Relaxed surfaces of TaRhGe (F-43m)

Miller indices refer to the conventional cell with roughly a = 5.9 Å. A slab's termination, or an adsorbate's site, needn't be the most stable one. Unless it was free, the lattice is the bulk crystal's, which may come from another functional.

A (111) slab (5 Ge, 5 Rh and 5 Ta atoms), relaxed in r2SCAN+rVV10 with the first 7 atoms held:
15
Lattice="4.1853 0 0 -2.0926 3.6245 0 0 0 30.2776" pbc="T T F"
Rh 0 0 11.722
Ge 0 2.416 12.576
Ta 0 0 14.284
Rh 0 2.416 15.139
Ge 2.093 1.208 15.993
Ta 0 2.416 17.702
Rh 2.093 1.208 18.556
Ta 0 2.416 7.546
Rh 2.093 1.208 8.289
Ge 0 0 9.149
Ta 2.093 1.208 10.878
Ge 0 0 19.397
Ta 2.093 1.208 21.148
Rh 0 0 21.922
Ge 0 2.416 22.542

A (110) slab (7 Ge, 7 Rh and 7 Ta atoms), relaxed in r2SCAN+rVV10:
21
Lattice="4.1853 0 0 0 5.9188 0 0 0 27.4558" pbc="T T F"
Ge 0 5.805 7.337
Rh 2.093 1.553 7.506
Ta 0 3.037 7.529
Ta 2.093 0.023 9.479
Ge 2.093 2.962 9.553
Rh 0 4.401 9.563
Rh 2.093 1.48 11.626
Ge 0 5.915 11.628
Ta 0 2.946 11.651
Ta 2.093 0 13.728
Ge 2.093 2.952 13.728
Rh 0 4.432 13.728
Rh 2.093 1.48 15.83
Ta 0 2.946 15.805
Ge 0 5.915 15.828
Ge 2.093 2.962 17.903
Rh 0 4.401 17.892
Ta 2.093 0.023 17.977
Rh 2.093 1.553 19.95
Ta 0 3.037 19.927
Ge 0 5.805 20.119

A (331) slab (20 Ge, 20 Rh and 20 Ta atoms), relaxed in r2SCAN+rVV10 with the first 22 atoms held:
60
Lattice="8.3705 0 0 2.0926 9.1215 0 0 0 28.4787" pbc="T T F"
Rh 2.093 2.4 11.863
Rh 6.278 2.4 11.863
Ge 4.185 0.96 12.203
Ge 8.371 0.96 12.203
Ta 2.093 7.201 12.881
Ta 6.278 7.201 12.881
Rh 4.185 5.761 13.221
Rh 8.371 5.761 13.221
Ge 2.093 4.321 13.56
Ge 6.278 4.321 13.56
Ta 2.093 1.44 14.239
Ta 6.278 1.44 14.239
Rh 0 0 14.579
Rh 4.185 0 14.579
Ge 4.185 7.681 14.918
Ge 8.371 7.681 14.918
Ta 4.185 4.801 15.597
Ta 8.371 4.801 15.597
Rh 2.093 3.361 15.937
Rh 6.278 3.361 15.937
Ge 4.185 1.92 16.276
Ge 8.371 1.92 16.276
Rh 1.905 1.201 7.949
Rh 6.463 1.171 7.949
Ge 2.104 8.707 7.911
Ge 6.272 8.933 7.946
Ta 6.248 6.332 8.814
Ta 2.13 6.233 8.865
Rh 4.217 4.829 9.204
Rh 8.344 4.911 9.183
Ge 1.979 3.401 9.28
Ge 6.391 3.388 9.262
Ta 4.186 1.998 9.489
Ta 1.965 0.41 10.135
Ta 6.409 0.404 10.142
Rh 6.275 8.186 10.485
Rh 2.1 8.033 10.561
Ge 4.228 6.701 10.844
Ge 8.332 6.71 10.852
Ta 8.367 3.832 11.458
Ta 4.188 3.876 11.549
Ta 6.278 8.202 16.888
Ta 2.091 8.154 16.983
Rh 4.201 6.725 17.322
Rh 8.352 6.726 17.323
Ge 2.091 5.29 17.586
Ge 6.277 5.269 17.57
Ta 2.108 2.336 18.334
Ta 6.263 2.379 18.38
Rh 8.364 0.978 18.634
Rh 4.192 0.946 18.682
Ge 4.053 8.671 19.172
Ge 8.497 8.675 19.177
Ta 6.276 7.396 19.438
Ta 4.091 5.855 19.712
Ta 8.463 5.861 19.713
Rh 2.094 4.342 19.861
Rh 6.271 4.47 19.884
Ge 4.197 3.075 20.104
Ge 8.354 3.093 20.086

A (100) slab (10 Ge, 10 Rh and 10 Ta atoms), relaxed in r2SCAN+rVV10 with the first 12 atoms held:
30
Lattice="5.9188 0 0 0 5.9188 0 0 0 28.2174" pbc="T T F"
Ta 0 0 11.889
Ge 2.959 0 11.889
Ge 0 2.959 11.889
Ta 2.959 2.959 11.889
Rh 4.439 1.48 13.369
Rh 1.48 4.439 13.369
Ge 0 0 14.849
Ta 2.959 0 14.849
Ta 0 2.959 14.849
Ge 2.959 2.959 14.849
Rh 1.48 1.48 16.328
Rh 4.439 4.439 16.328
Rh 4.439 1.48 7.586
Rh 1.48 4.439 7.586
Ge 0 0 8.871
Ge 2.959 2.959 8.871
Ta 2.959 0 8.962
Ta 0 2.959 8.962
Rh 1.48 1.48 10.423
Rh 4.439 4.439 10.423
Ge 2.956 0.003 17.784
Ge 0.003 2.956 17.784
Ta 2.976 2.976 17.822
Ta 5.902 5.902 17.822
Rh 4.439 1.48 19.262
Rh 1.48 4.439 19.262
Ta 5.484 3.394 20.571
Ta 3.394 5.484 20.571
Ge 0.146 0.146 20.828
Ge 2.814 2.814 20.828

A (311) slab (9 Ge, 9 Rh and 9 Ta atoms), relaxed in r2SCAN+rVV10 with the first 12 atoms held:
27
Lattice="4.1853 0 0 -2.0926 6.9405 0 0 0 30.5152" pbc="T T F"
Ge 0 3.786 11.911
Rh 0 1.262 12.358
Ta 2.093 5.679 12.804
Ge 2.093 0.631 13.696
Rh 0 5.048 14.142
Ta 0 2.524 14.588
Ge 2.093 4.417 15.481
Rh 2.093 1.893 15.927
Ta 0 6.31 16.373
Ge 0 1.262 17.265
Rh 2.093 5.679 17.711
Ta 2.093 3.155 18.158
Ta 0 1.707 8.229
Ge 2.093 3.331 8.284
Rh 2.093 0.45 8.761
Ta 0 4.855 9.155
Ge 2.093 6.856 10.169
Rh 2.093 4.415 10.626
Ta 2.093 1.888 10.943
Ge 0 5.039 19.031
Rh 0 2.52 19.484
Ta 2.093 6.932 19.967
Ge 2.093 1.768 20.802
Rh 0 6.195 21.25
Ta 0 3.716 21.723
Ge 2.093 5.469 22.468
Rh 2.093 3.024 22.911

A (210) slab (20 Ge, 20 Rh and 20 Ta atoms), relaxed in r2SCAN+rVV10:
60
Lattice="5.9188 0 0 0 13.2349 0 0 0 28.1349" pbc="T T F"
Ge 2.368 10.967 7.772
Rh 4.523 1.996 8.213
Rh 1.533 8.737 8.195
Ge 2.916 6.722 8.516
Ge 0.107 13.138 8.667
Ta 2.98 0.059 8.795
Ta 5.886 6.748 8.751
Ta 4.279 4.62 9.142
Rh 1.38 4.706 9.416
Rh 4.333 11.339 9.516
Ge 2.827 2.632 10.03
Ge 5.858 9.362 10.032
Ta 0.014 2.549 10.093
Ta 2.934 9.272 10.09
Rh 4.422 7.263 10.72
Rh 1.515 0.633 10.819
Ta 2.857 5.327 11.406
Ge 5.88 5.307 11.416
Ta 5.896 11.912 11.409
Ge 2.931 11.896 11.469
Rh 4.397 3.332 12.016
Rh 1.436 9.924 12.097
Ge 5.891 1.324 12.745
Ge 2.91 7.936 12.728
Ta 5.862 7.957 12.73
Ta 2.962 1.332 12.753
Rh 1.405 5.967 13.429
Rh 4.417 12.57 13.425
Ge 2.924 3.978 14.045
Ta 5.875 3.964 14.055
Ta 2.916 10.595 14.08
Ge 5.883 10.581 14.089
Rh 1.457 1.988 14.71
Rh 4.364 8.592 14.706
Ge 2.931 0 15.39
Ta 2.902 6.602 15.405
Ge 5.869 6.622 15.407
Ta 0.003 13.226 15.382
Rh 4.396 4.635 16.037
Rh 1.438 11.227 16.119
Ta 2.936 2.647 16.726
Ge 5.89 2.662 16.666
Ta 5.817 9.231 16.729
Ge 2.92 9.252 16.719
Rh 4.475 0.691 17.316
Rh 1.463 7.296 17.415
Ta 5.893 5.287 18.045
Ta 2.974 12.009 18.042
Ge 2.899 5.196 18.103
Ge 5.786 11.927 18.105
Rh 1.373 3.219 18.619
Rh 4.339 9.852 18.719
Ta 1.32 9.938 18.993
Ta 0.021 1.265 19.34
Ta 2.927 7.81 19.384
Ge 3.067 1.421 19.468
Ge 5.876 7.837 19.618
Rh 4.492 5.822 19.94
Rh 1.564 12.562 19.922
Ge 5.328 3.592 20.363
